Relaxed surfaces of ZnCd4S5 (I-4)

Miller indices refer to the conventional cell with roughly a = 9.1 Å, c = 5.8 Å. A slab's termination, or an adsorbate's site, needn't be the most stable one. Unless it was free, the lattice is the bulk crystal's, which may come from another functional.

A (120) slab (20 Cd, 25 S and 5 Zn atoms), relaxed in r2SCAN:
50
Lattice="5.7846 0 0 0 20.4028 0 0 0 22.7754" pbc="T T F"
S 4.384 4.112 7.115
S 4.343 20.391 7.106
S 4.266 8.34 7.197
S 4.224 12.111 7.158
S 4.493 16.278 7.29
Cd 3.177 2.06 7.727
Cd 3.196 6.182 7.699
Cd 3.185 18.315 7.741
Zn 3.189 10.221 7.804
Cd 3.174 14.255 7.756
Cd 5.687 12.242 9.212
Cd 5.649 4.043 9.305
Cd 5.679 8.221 9.282
S 1.463 10.228 9.286
Zn 5.681 16.318 9.274
S 1.252 18.247 9.323
Cd 5.654 20.393 9.266
S 1.328 6.127 9.351
S 1.256 14.394 9.351
S 1.41 2.019 9.483
Cd 2.831 14.315 11.349
S 4.375 16.349 11.265
S 4.154 0.119 11.371
Zn 2.783 2.04 11.388
S 4.154 3.961 11.405
Cd 2.788 6.124 11.425
Cd 2.831 10.168 11.426
S 4.307 12.242 11.388
Cd 2.788 18.359 11.35
S 4.375 8.134 11.511
S 1.41 2.062 13.292
S 1.256 10.089 13.425
S 1.328 18.356 13.424
Cd 5.649 0.038 13.47
Cd 5.654 4.09 13.509
S 1.252 6.236 13.452
Zn 5.681 8.165 13.501
S 1.463 14.255 13.49
Cd 5.679 16.262 13.493
Cd 5.687 12.242 13.563
Cd 3.177 2.021 15.048
Cd 3.185 6.168 15.035
Cd 3.174 10.228 15.02
Zn 3.189 14.263 14.972
Cd 3.196 18.301 15.077
S 4.493 8.206 15.485
S 4.224 12.372 15.617
S 4.266 16.143 15.578
S 4.343 4.093 15.669
S 4.384 20.371 15.661

A (312) slab (20 Cd, 25 S and 5 Zn atoms), relaxed in r2SCAN with the first 10 atoms held:
50
Lattice="7.0705 0 0 2.338 16.6721 0 0 0 22.8146" pbc="T T F"
S 2.293 4.084 11.275
S 4.718 0.826 11.397
Cd 4.734 3.363 11.377
Cd 2.338 6.623 11.417
Cd 7.027 10 11.373
S 4.681 10.984 11.402
Zn 4.704 13.33 11.397
S 2.496 14.12 11.373
Cd 2.381 16.661 11.423
S 7.009 7.459 11.539
S 4.617 0.729 7.093
S 2.318 14.105 7.135
S 6.969 7.62 7.199
S 4.836 10.717 7.163
S 2.186 4.042 7.314
Cd 1.991 6.453 7.736
Cd 4.467 13.078 7.748
Cd 9.151 16.485 7.717
Cd 4.416 3.088 7.753
Zn 6.782 9.782 7.802
Cd 3.544 0.008 9.26
Zn 1.2 3.339 9.288
S 6.05 4.136 9.325
Cd 5.95 6.684 9.316
Cd 3.594 10.029 9.252
S 8.22 10.777 9.262
Cd 8.276 13.336 9.269
S 1.192 0.984 9.374
S 3.55 7.499 9.377
S 5.868 14.143 9.519
S 5.836 14.118 13.293
S 5.908 4.329 13.412
S 3.69 7.47 13.421
S 8.253 10.847 13.443
Cd 1.195 3.361 13.508
Zn 5.915 6.683 13.51
Cd 3.58 10.021 13.536
Cd 8.268 13.391 13.485
Cd 5.911 16.645 13.543
S 1.159 0.808 13.556
Cd 2.085 6.437 15.032
Zn 9.119 16.465 14.987
Cd 4.492 3.108 15.071
Cd 6.707 9.767 15.072
Cd 4.35 13.166 15.061
S 6.914 7.352 15.486
S 4.827 0.727 15.601
S 2.233 14.308 15.6
S 2.31 4.072 15.659
S 4.582 10.81 15.723

A (130) slab (32 Cd, 40 S and 8 Zn atoms), relaxed in r2SCAN with the first 30 atoms held:
80
Lattice="11.5692 0 0 2.8923 14.4269 0 0 0 25.9216" pbc="T T F"
Cd 2.891 10.389 10.896
Cd 8.676 10.389 10.896
S 4.235 12.52 11.266
S 10.019 12.52 11.266
Zn 0 0 11.518
Zn 5.785 0 11.518
S 1.342 1.907 11.77
S 7.127 1.907 11.77
Cd 5.783 4.038 12.14
Cd 11.568 4.038 12.14
S 1.55 6.023 12.497
S 7.334 6.023 12.497
Cd 5.786 8.034 12.671
Cd 11.57 8.034 12.671
S 7.231 10.099 12.961
S 13.015 10.099 12.961
Cd 5.786 12.164 13.25
Cd 11.57 12.164 13.25
S 7.334 14.175 13.425
S 13.119 14.175 13.425
Cd 2.891 1.732 13.781
Cd 8.676 1.732 13.781
S 4.235 3.864 14.151
S 10.019 3.864 14.151
Zn 2.892 5.771 14.403
Zn 8.677 5.771 14.403
S 4.235 7.677 14.656
S 10.019 7.677 14.656
Cd 2.891 9.809 15.026
Cd 8.676 9.809 15.026
S 10.006 12.733 6.939
S 1.624 2.682 7.547
S 7.369 2.627 7.565
Cd 6.344 0.38 7.746
S 1.524 6.839 8.227
Cd 11.533 1.234 8.327
S 7.252 6.778 8.265
Cd 6.182 4.577 8.447
Cd 11.988 4.7 8.455
S 7.265 10.492 8.775
S 13.066 10.543 8.823
Cd 11.281 12.286 8.932
Zn 6.188 8.559 9.133
Zn 12.001 8.613 9.105
S 4.458 0.244 9.58
S 10.048 0.055 9.699
Cd 8.573 2.193 9.717
Cd 6.175 12.463 9.668
Cd 2.93 2.233 9.752
S 10.118 4.249 10.047
S 4.309 4.325 10.086
Cd 2.872 6.41 10.317
Cd 8.681 6.368 10.3
S 10.233 8.371 10.541
S 4.44 8.386 10.58
S 4.417 11.849 15.339
S 10.253 11.792 15.381
Cd 8.679 13.755 15.602
Cd 2.873 13.864 15.624
S 7.199 1.432 15.836
S 1.442 1.537 15.873
Cd 5.821 3.522 16.168
Cd 11.466 3.596 16.206
S 1.378 5.728 16.227
Cd 6.176 7.703 16.249
S 7.357 5.507 16.344
Zn 6.156 11.597 16.771
Zn 12.033 11.633 16.832
Cd 11.287 7.948 16.986
S 7.251 9.681 17.139
S 13.078 9.687 17.107
Cd 3.312 1.053 17.456
Cd 9.069 1.213 17.48
Cd 2.858 4.524 17.585
S 7.288 13.329 17.675
S 13.053 13.453 17.677
Cd 9.248 5.412 18.182
S 4.512 3.069 18.369
S 10.263 3.162 18.358
S 10.002 7.496 18.972

A (211) slab (16 Cd, 20 S and 4 Zn atoms), relaxed in r2SCAN with the first 15 atoms held:
40
Lattice="7.0705 0 0 3.5212 10.2136 0 0 0 27.0466" pbc="T T F"
Cd 3.55 0.444 11.184
S 7.056 8.176 11.712
Cd 9.451 7.361 11.905
S 2.496 4.861 12.364
Zn 4.704 4.092 12.546
S 4.681 1.795 13.019
Cd 7.027 0.825 13.188
Cd 5.859 7.739 13.906
S 3.459 8.582 13.859
S 5.814 5.222 14.275
Cd 8.255 4.536 14.519
S 1.169 2.054 15.047
Cd 3.564 1.239 15.239
S 7.2 8.953 15.698
Zn 9.409 8.184 15.88
S 1.031 0.715 7.173
S 6.965 7.273 7.533
Cd 6.532 9.701 7.618
S 2.3 4.161 8.204
Cd 9.179 6.617 8.348
S 4.831 0.757 9.036
Cd 4.396 3.19 8.961
Zn 0.058 0.14 9.065
Cd 5.854 6.95 9.742
S 3.557 8.039 9.778
Cd 8.262 3.625 10.382
S 5.854 4.511 10.559
S 1.118 1.168 11.008
S 2.327 5.894 16.409
Cd 4.724 5.011 16.56
Cd 7.085 1.741 17.22
S 4.609 2.461 17.252
S 3.6 9.353 17.512
Cd 6.008 8.419 17.908
Cd 7.936 5.019 18.216
S 5.758 6.068 18.621
Zn 3.062 1.819 18.791
Cd 8.912 9.644 19.029
S 1.113 2.791 19.253
S 6.769 10.01 19.869
